Relaxed structures: P63/mmc WSe2(0001) on F-43m InP(111)A

7 cells of WSe2(0001) on 4 of InP(111)A, with [1-540] along [10-1]; the film is strained by −4.6% and −4.6% in the plane and +3.2% along its normal. The learned potential PET-MAD placed the film on the substrate, for up to three pairs of terminations. DFT then relaxed up to 6 Å on each side of the interface, with the rest of the substrate held and the rest of the film rigid, and the same atoms of each slab alone.

The interface (28 In, 28 P, 56 Se and 28 W atoms), relaxed in r2SCAN+rVV10:
140
Lattice="8.3241 0 0 4.162 7.2089 0 0 0 64" pbc="T T F"
In 2.091 1.188 7.53
P 10.403 6.006 8.608
P 4.054 2.339 8.824
P 8.445 2.329 8.816
P 6.247 6.134 8.828
In 6.249 3.601 9.341
In 10.407 3.769 9.751
In 8.472 7.128 9.756
In 12.339 7.119 9.752
P 6.243 3.603 12.035
P 2.084 3.61 12.281
P 4.159 7.205 12.279
P 8.328 7.207 12.281
In 2.081 1.202 13.049
In 6.243 1.202 13.049
In 4.162 4.806 13.049
In 8.324 4.806 13.049
P 2.081 1.202 15.598
P 6.243 1.202 15.598
P 4.162 4.806 15.598
P 8.324 4.806 15.598
In 4.162 2.403 16.447
In 8.324 2.403 16.447
In 6.243 6.007 16.447
In 10.405 6.007 16.447
P 4.162 2.403 18.996
P 8.324 2.403 18.996
P 6.243 6.007 18.996
P 10.405 6.007 18.996
In 0 0 19.846
In 4.162 0 19.846
In 2.081 3.604 19.846
In 6.243 3.604 19.846
P 0 0 22.394
P 4.162 0 22.394
P 2.081 3.604 22.394
P 6.243 3.604 22.394
In 2.081 1.202 23.244
In 6.243 1.202 23.244
In 4.162 4.806 23.244
In 8.324 4.806 23.244
P 2.066 1.204 25.784
P 6.247 1.217 25.782
P 4.151 4.821 25.783
P 8.325 4.825 25.807
In 4.152 2.409 26.598
In 8.319 2.405 26.68
In 6.216 6.019 26.679
In 10.419 6.04 26.688
P 4.142 2.413 29.192
P 8.303 2.134 29.254
P 5.966 6.16 29.251
P 10.675 6.194 29.265
In 6.376 3.706 29.423
In 10.235 3.726 29.401
In 8.31 7.035 29.41
Se 6.308 0.549 32.671
Se 0.96 1.564 32.676
Se 3.924 2.605 32.697
Se 6.892 3.632 32.679
Se 9.875 4.654 32.682
Se 4.514 5.692 32.669
Se 7.501 6.731 32.682
W 8.09 0.2 34.398
W 2.738 1.233 34.412
W 5.709 2.259 34.407
W 8.684 3.283 34.4
W 3.335 4.323 34.41
W 6.301 5.354 34.396
W 9.284 6.382 34.4
Se 6.307 0.541 36.128
Se 0.949 1.571 36.13
Se 3.927 2.604 36.136
Se 6.899 3.636 36.122
Se 9.869 4.66 36.125
Se 4.523 5.696 36.128
Se 7.497 6.719 36.124
Se 8.089 0.199 39.407
Se 2.738 1.229 39.407
Se 5.711 2.259 39.407
Se 8.684 3.288 39.407
Se 3.333 4.318 39.407
Se 6.305 5.348 39.407
Se 9.278 6.378 39.407
W 6.305 0.543 41.132
W 0.954 1.573 41.132
W 3.926 2.603 41.132
W 6.899 3.633 41.132
W 9.872 4.662 41.132
W 4.521 5.692 41.132
W 7.494 6.722 41.132
Se 8.089 0.2 42.858
Se 2.738 1.23 42.858
Se 5.711 2.26 42.858
Se 8.684 3.289 42.858
Se 3.333 4.319 42.858
Se 6.306 5.349 42.858
Se 9.279 6.379 42.858
Se 6.304 0.543 46.16
Se 0.953 1.573 46.16
Se 3.925 2.602 46.16
Se 6.898 3.632 46.16
Se 9.871 4.662 46.16
Se 4.52 5.692 46.16
Se 7.493 6.722 46.16
W 8.088 0.2 47.885
W 2.737 1.23 47.885
W 5.71 2.259 47.885
W 8.683 3.289 47.885
W 3.331 4.319 47.885
W 6.304 5.349 47.885
W 9.277 6.379 47.885
Se 6.305 0.542 49.61
Se 0.954 1.572 49.61
Se 3.927 2.602 49.61
Se 6.9 3.632 49.61
Se 9.873 4.662 49.61
Se 4.521 5.692 49.61
Se 7.494 6.721 49.61
Se 8.097 0.19 52.974
Se 2.745 1.22 52.974
Se 5.718 2.249 52.974
Se 8.691 3.279 52.974
Se 3.34 4.309 52.974
Se 6.313 5.339 52.974
Se 9.286 6.369 52.974
W 6.313 0.535 54.697
W 0.961 1.565 54.697
W 3.934 2.595 54.697
W 6.907 3.625 54.697
W 9.88 4.655 54.697
W 4.529 5.684 54.697
W 7.502 6.714 54.697
Se 8.1 0.192 56.427
Se 2.749 1.222 56.427
Se 5.722 2.251 56.427
Se 8.695 3.281 56.427
Se 3.344 4.311 56.427
Se 6.316 5.341 56.427
Se 9.289 6.371 56.427

The strained slab of P63/mmc WSe2(0001) alone (56 Se and 28 W atoms), relaxed in r2SCAN+rVV10:
84
Lattice="8.3241 0 0 4.162 7.2089 0 0 0 38.4" pbc="T T F"
Se 6.283 0.558 7.307
Se 0.931 1.588 7.307
Se 3.904 2.617 7.307
Se 6.878 3.647 7.307
Se 9.85 4.676 7.307
Se 4.499 5.707 7.306
Se 7.472 6.737 7.306
W 8.068 0.216 9.029
W 2.716 1.246 9.029
W 5.689 2.275 9.029
W 8.662 3.305 9.03
W 3.311 4.335 9.029
W 6.284 5.365 9.029
W 9.257 6.395 9.029
Se 6.283 0.557 10.753
Se 0.932 1.587 10.754
Se 3.905 2.617 10.754
Se 6.877 3.647 10.754
Se 9.85 4.678 10.754
Se 4.499 5.707 10.754
Se 7.472 6.737 10.754
Se 8.061 0.217 14.1
Se 2.71 1.247 14.1
Se 5.683 2.277 14.1
Se 8.656 3.307 14.1
Se 3.305 4.337 14.1
Se 6.278 5.366 14.1
Se 9.251 6.396 14.1
W 6.277 0.561 15.826
W 0.926 1.591 15.826
W 3.899 2.621 15.826
W 6.872 3.651 15.826
W 9.844 4.681 15.826
W 4.493 5.71 15.826
W 7.466 6.74 15.826
Se 8.062 0.218 17.551
Se 2.71 1.248 17.551
Se 5.683 2.278 17.551
Se 8.656 3.308 17.551
Se 3.305 4.338 17.551
Se 6.278 5.367 17.551
Se 9.251 6.397 17.551
Se 6.276 0.561 20.854
Se 0.925 1.591 20.854
Se 3.898 2.621 20.854
Se 6.87 3.651 20.854
Se 9.843 4.68 20.854
Se 4.492 5.71 20.854
Se 7.465 6.74 20.854
W 8.06 0.218 22.579
W 2.709 1.248 22.579
W 5.682 2.278 22.579
W 8.655 3.308 22.579
W 3.304 4.337 22.579
W 6.277 5.367 22.579
W 9.249 6.397 22.579
Se 6.277 0.561 24.304
Se 0.926 1.591 24.304
Se 3.899 2.62 24.304
Se 6.872 3.65 24.304
Se 9.845 4.68 24.304
Se 4.494 5.71 24.304
Se 7.467 6.74 24.304
Se 8.069 0.208 27.668
Se 2.718 1.238 27.668
Se 5.691 2.268 27.668
Se 8.663 3.298 27.668
Se 3.312 4.327 27.668
Se 6.285 5.357 27.668
Se 9.258 6.387 27.668
W 6.285 0.553 29.391
W 0.934 1.583 29.391
W 3.906 2.613 29.391
W 6.879 3.643 29.391
W 9.852 4.673 29.391
W 4.501 5.703 29.391
W 7.474 6.733 29.391
Se 8.072 0.21 31.121
Se 2.721 1.24 31.121
Se 5.694 2.27 31.121
Se 8.667 3.3 31.121
Se 3.316 4.329 31.121
Se 6.289 5.359 31.121
Se 9.261 6.389 31.121

The interface (28 In, 28 P, 56 Se and 28 W atoms), relaxed in r2SCAN+rVV10:
140
Lattice="8.3241 0 0 4.162 7.2089 0 0 0 64" pbc="T T F"
P 4.209 2.432 7.371
P 8.28 2.431 7.368
P 6.242 5.951 7.368
In 6.245 3.604 8.444
In 0.385 0.223 8.469
In 3.786 0.215 8.462
In 2.081 3.165 8.468
P 6.245 3.603 11.005
P 10.407 3.626 10.979
P 8.344 7.197 10.977
P 12.468 7.197 10.979
In 2.082 1.201 11.844
In 6.243 1.217 11.829
In 4.178 4.798 11.829
In 8.311 4.798 11.829
P 2.081 1.202 14.385
P 6.243 1.202 14.385
P 4.162 4.806 14.385
P 8.324 4.806 14.385
In 4.162 2.403 15.234
In 8.324 2.403 15.234
In 6.243 6.007 15.234
In 10.405 6.007 15.234
P 4.162 2.403 17.783
P 8.324 2.403 17.783
P 6.243 6.007 17.783
P 10.405 6.007 17.783
In 0 0 18.633
In 4.162 0 18.633
In 2.081 3.604 18.633
In 6.243 3.604 18.633
P 0 0 21.181
P 4.162 0 21.181
P 2.081 3.604 21.181
P 6.243 3.604 21.181
In 2.081 1.202 22.031
In 6.243 1.202 22.031
In 4.162 4.806 22.031
In 8.324 4.806 22.031
P 2.081 1.202 24.58
P 6.243 1.202 24.58
P 4.162 4.806 24.58
P 8.324 4.806 24.58
In 6.249 6.011 25.343
In 4.161 2.395 25.355
In 10.399 6.011 25.356
In 8.323 2.402 25.657
P 4.148 2.417 27.879
P 6.214 5.967 27.861
P 10.428 6.018 27.881
In 8.304 7.197 28.165
P 8.335 2.406 28.444
In 2.253 3.726 29.04
In 6.064 3.676 29.04
In 4.181 7.013 29.041
P 4.171 4.806 30.536
Se 1.2 1.024 32.913
Se 6.543 2.051 32.913
Se 3.567 3.062 32.93
Se 8.923 4.118 32.915
Se 5.974 5.151 32.932
Se 11.286 6.191 32.929
Se 8.329 7.205 32.928
W 8.328 2.396 34.637
W 5.354 3.431 34.634
W 10.71 4.457 34.634
W 4.757 6.517 34.634
W 5.941 0.348 34.662
W 2.973 1.356 34.663
W 7.746 5.49 34.662
Se 1.183 1.021 36.37
Se 6.548 2.067 36.369
Se 3.574 3.087 36.365
Se 8.934 4.105 36.368
Se 5.948 5.144 36.364
Se 11.303 6.173 36.366
Se 8.329 7.204 36.391
Se 7.741 0.688 39.787
Se 4.768 1.718 39.787
Se 1.795 2.748 39.787
Se 7.146 3.778 39.787
Se 4.173 4.808 39.787
Se 9.524 5.837 39.787
Se 6.551 6.867 39.787
W 5.956 0.344 41.513
W 2.983 1.374 41.513
W 8.335 2.404 41.513
W 5.362 3.434 41.513
W 10.713 4.463 41.513
W 7.74 5.493 41.513
W 4.767 6.523 41.513
Se 7.741 0.687 43.238
Se 4.768 1.717 43.238
Se 1.795 2.747 43.238
Se 7.146 3.777 43.238
Se 4.173 4.807 43.238
Se 9.525 5.836 43.238
Se 6.552 6.866 43.238
Se 5.955 0.344 46.541
Se 2.982 1.374 46.541
Se 8.334 2.404 46.541
Se 5.361 3.434 46.541
Se 10.712 4.464 46.541
Se 7.739 5.494 46.541
Se 4.766 6.523 46.541
W 7.739 0.687 48.266
W 4.767 1.717 48.266
W 1.794 2.747 48.266
W 7.145 3.777 48.266
W 4.172 4.807 48.266
W 9.523 5.837 48.266
W 6.55 6.866 48.266
Se 5.957 0.345 49.991
Se 2.984 1.375 49.991
Se 8.335 2.404 49.991
Se 5.362 3.434 49.991
Se 10.713 4.464 49.991
Se 7.74 5.494 49.991
Se 4.767 6.524 49.991
Se 7.748 0.697 53.355
Se 4.775 1.727 53.355
Se 1.802 2.757 53.355
Se 7.154 3.787 53.355
Se 4.181 4.817 53.355
Se 9.532 5.846 53.355
Se 6.559 6.876 53.355
W 5.964 0.352 55.078
W 2.991 1.382 55.078
W 8.342 2.412 55.078
W 5.369 3.441 55.078
W 10.721 4.471 55.078
W 7.748 5.501 55.078
W 4.775 6.531 55.078
Se 7.752 0.695 56.808
Se 4.779 1.725 56.808
Se 1.806 2.755 56.808
Se 7.157 3.785 56.808
Se 4.184 4.815 56.808
Se 9.535 5.845 56.808
Se 6.562 6.875 56.808
